Relaxed structures: La2Pd4P3

One point defect at a time was put into La2Pd4P3: P vacancy (6-fold site); Pd vacancy (4-fold site); P-on-Pd antisite (4-fold site). The perfect cell has 36 atoms. Its lattice was held, and the atoms relaxed.

La2Pd4P3 (C2), relaxed in r2SCAN:
{"group": "C2", "cell": {"a": 5.928, "b": 5.928, "c": 10.13, "beta": 107.01}, "sites": [["La", "4c", 0.1289, 0.9999, 0.2579], ["P", "2b", 0, 0.2501, 0.5], ["P", "4c", 0.0727, 0.5, 0.1451], ["Pd", "4c", 0.1967, 0.5, 0.3932], ["Pd", "4c", 0.2499, 0.25, 0.9999]]}

La2Pd4P3 (C2), relaxed in PBEsol:
{"group": "C2", "cell": {"a": 5.871, "b": 5.871, "c": 10.005, "beta": 107.06}, "sites": [["La", "4c", 0.1286, 0.0001, 0.2572], ["P", "2b", 0, 0.2499, 0.5], ["P", "4c", 0.0726, 0.5, 0.1453], ["Pd", "4c", 0.1969, 0.5, 0.394], ["Pd", "4c", 0.25, 0.75, 0.9999]]}

A neutral P vacancy (6-fold site) in La2Pd4P3 (C2), 36-atom cell, relaxed in r2SCAN:
35
Lattice="-8.3829 0 0 0 8.3829 0 2.0957 2.0957 -9.6867" pbc="T T T"
Pd -4.197 2.095 -9.667
Pd 2.086 4.191 -9.679
Pd -4.194 6.29 -9.668
Pd -6.279 8.384 -9.671
Pd -2.105 8.384 -9.678
P 0 8.384 -8.475
P -4.193 4.191 -8.264
P -0.001 4.191 -8.262
P -4.199 8.386 -8.215
La -6.295 2.086 -7.173
La -2.089 2.081 -7.188
La -6.289 6.3 -7.16
La -2.089 6.302 -7.199
Pd -0.011 8.382 -5.981
Pd -4.171 4.19 -5.867
Pd -0.014 4.187 -5.862
Pd -4.18 8.387 -5.826
P -4.209 2.104 -4.811
P 0.01 2.07 -4.841
P -4.213 6.28 -4.795
P 0.033 6.308 -4.835
Pd -2.084 6.27 -3.948
Pd -6.291 2.103 -3.757
Pd -2.098 2.108 -3.826
Pd -6.289 6.278 -3.783
La -4.165 4.225 -2.49
La -0.024 4.225 -2.509
La -4.167 8.35 -2.492
La -0.025 8.352 -2.531
P -6.292 2.095 -1.376
P -2.091 2.093 -1.421
P -6.294 6.29 -1.377
Pd -4.182 2.095 -0.001
Pd -2.092 4.198 -0.003
Pd -2.093 8.378 -0.005

A neutral P vacancy (6-fold site) in La2Pd4P3 (C2), 36-atom cell, relaxed in PBEsol:
35
Lattice="-8.3024 0 0 0 8.3024 0 2.0756 2.0756 -9.5647" pbc="T T T"
Pd -4.156 2.076 -9.556
Pd -2.067 4.151 -9.562
Pd 2.065 4.152 -9.556
Pd -4.153 6.228 -9.551
Pd 0.002 6.233 -9.562
Pd -6.225 8.303 -9.538
Pd -2.078 8.303 -9.547
P -0.001 8.303 -8.336
P -4.153 4.151 -8.157
P 0.001 4.151 -8.163
P -4.155 8.304 -8.142
La -6.232 2.072 -7.09
La -2.072 2.071 -7.106
La -6.225 6.235 -7.072
La -2.072 6.232 -7.101
Pd -0.018 8.303 -5.888
Pd -0.013 4.148 -5.785
Pd -4.13 4.15 -5.778
Pd -4.131 8.306 -5.774
P -4.168 2.078 -4.756
P 0.009 2.051 -4.783
P 0.029 6.248 -4.774
P -4.171 6.227 -4.739
Pd -2.065 6.206 -3.878
Pd -2.078 2.089 -3.788
Pd -6.232 2.092 -3.729
Pd -6.228 6.208 -3.742
La -4.123 4.181 -2.451
La -0.027 4.181 -2.467
La -4.13 8.275 -2.46
La -0.024 8.275 -2.489
P -6.231 2.077 -1.369
P -2.073 2.072 -1.405
P -6.233 6.228 -1.366
Pd -2.073 8.294 -0.006

A neutral Pd vacancy (4-fold site) in La2Pd4P3 (C2), 36-atom cell, relaxed in r2SCAN:
35
Lattice="-8.3829 0 0 0 8.3829 0 2.0957 2.0957 -9.6867" pbc="T T T"
Pd -4.176 6.256 -9.683
Pd -6.287 8.382 -9.683
Pd -2.096 8.383 -9.681
P -4.198 4.196 -8.254
P 0.009 4.193 -8.267
P -4.183 8.379 -8.29
P -0.007 8.382 -8.299
La -6.283 2.097 -7.197
La -2.099 2.155 -7.231
La -2.098 6.231 -7.21
La -6.286 6.285 -7.178
Pd -4.166 8.38 -5.898
Pd -0.025 8.381 -5.91
Pd -4.231 4.198 -5.827
Pd 0.039 4.192 -5.844
P 0 2.083 -4.87
P -4.193 2.085 -4.848
P -4.193 6.302 -4.824
P 0 6.299 -4.842
Pd -6.301 2.106 -3.824
Pd -2.083 2.095 -3.837
Pd -6.284 6.273 -3.787
Pd -2.1 6.287 -3.799
La -4.188 4.143 -2.458
La -0.003 4.194 -2.502
La -4.193 8.428 -2.477
La 0.002 8.381 -2.518
P -6.314 2.097 -1.41
P -2.07 2.094 -1.417
P -6.283 6.285 -1.391
P -2.101 6.288 -1.397
Pd -6.273 0.031 -0.005
Pd -2.11 0.031 -0.007
Pd 0.001 2.096 -0.01
Pd -2.111 4.16 0

A neutral Pd vacancy (4-fold site) in La2Pd4P3 (C2), 36-atom cell, relaxed in PBEsol:
35
Lattice="-8.3024 0 0 0 8.3024 0 2.0756 2.0756 -9.5647" pbc="T T T"
Pd -4.135 6.201 -9.564
Pd -6.226 8.302 -9.56
Pd -2.076 8.303 -9.561
P -4.143 4.154 -8.164
P -0.006 4.152 -8.173
P -4.144 8.3 -8.184
P -0.007 8.303 -8.19
La -6.224 2.076 -7.114
La -2.078 2.129 -7.139
La -6.226 6.227 -7.103
La -2.077 6.175 -7.127
Pd -4.19 4.157 -5.758
Pd 0.039 4.151 -5.77
Pd -4.123 8.299 -5.814
Pd -0.028 8.303 -5.821
P -4.153 2.066 -4.789
P 0.001 2.066 -4.799
P -4.153 6.24 -4.77
P 0.001 6.237 -4.786
Pd -6.236 2.091 -3.771
Pd -2.067 2.078 -3.782
Pd -6.224 6.206 -3.754
Pd -2.079 6.223 -3.765
La -0.003 4.157 -2.456
La 0.003 8.297 -2.471
La -4.147 4.113 -2.424
La -4.153 8.339 -2.442
P -6.247 2.076 -1.38
P -2.056 2.075 -1.387
P -6.225 6.225 -1.38
P -2.078 6.227 -1.385
Pd -6.211 0.025 -0.007
Pd -2.091 0.025 -0.009
Pd 0.001 2.075 -0.001
Pd -2.091 4.125 -0.002

A neutral P-on-Pd antisite (4-fold site) in La2Pd4P3 (C2), 36-atom cell, relaxed in r2SCAN:
36
Lattice="-8.3829 0 0 0 8.3829 0 2.0957 2.0957 -9.6867" pbc="T T T"
P -2.385 4.198 -9.674
Pd -4.221 6.285 -9.673
Pd 0.059 6.271 -9.681
Pd -6.269 8.38 -9.67
P -4.158 8.378 -8.276
P -0.007 8.38 -8.312
P -4.377 4.198 -8.185
P 0.163 4.193 -8.212
La -2.083 2.196 -7.304
La -2.082 6.191 -7.275
La -6.273 2.049 -7.148
La -6.285 6.334 -7.122
Pd -4.087 8.382 -5.892
Pd -0.1 8.375 -5.935
Pd -4.172 4.205 -5.827
Pd 0.019 4.188 -5.839
P 0.023 2.069 -4.892
P -4.184 2.086 -4.827
P -4.19 6.31 -4.804
P 0.008 6.301 -4.846
Pd -2.057 2.091 -3.885
Pd -6.298 2.115 -3.821
Pd -6.271 6.267 -3.758
Pd -2.102 6.294 -3.799
La 0 8.347 -2.551
La -0.011 4.229 -2.528
La -4.169 4.12 -2.412
La -4.175 8.452 -2.432
P -6.449 2.097 -1.483
P -1.964 2.092 -1.49
P -6.272 6.282 -1.379
P -2.091 6.29 -1.393
Pd -2.033 0.013 -0.001
Pd -8.372 2.096 -0.029
Pd -4.18 6.287 -0.003
Pd -6.318 8.382 -0.004

A neutral P-on-Pd antisite (4-fold site) in La2Pd4P3 (C2), 36-atom cell, relaxed in PBEsol:
36
Lattice="-8.3024 0 0 0 8.3024 0 2.0756 2.0756 -9.5647" pbc="T T T"
P -2.111 4.148 -9.562
Pd -4.185 6.21 -9.552
Pd 0.037 6.21 -9.563
Pd -6.223 8.303 -9.546
P -4.128 8.299 -8.179
P -0.019 8.302 -8.202
P -4.306 4.156 -8.08
P 0.151 4.153 -8.112
La -2.079 2.173 -7.205
La -2.076 6.13 -7.184
La -6.218 2.032 -7.068
La -6.225 6.271 -7.042
Pd -0.001 4.149 -5.769
Pd -4.038 8.3 -5.82
Pd -0.115 8.296 -5.85
Pd -4.149 4.161 -5.731
P -4.156 2.059 -4.77
P 0.013 2.051 -4.825
P 0.005 6.241 -4.785
P -4.161 6.253 -4.748
Pd -6.244 2.109 -3.779
Pd -2.051 2.073 -3.831
Pd -2.087 6.231 -3.762
Pd -6.218 6.194 -3.717
La -0.012 4.188 -2.484
La 0.004 8.268 -2.508
La -4.139 4.084 -2.379
La -4.15 8.365 -2.409
P -1.949 2.072 -1.473
P -6.36 2.08 -1.448
P -6.222 6.221 -1.36
P -2.079 6.231 -1.383
Pd -6.256 0.018 -0.006
Pd -2.039 0.019 -0.008
Pd 0.002 2.075 -0.021
Pd -4.15 6.227 -0.004
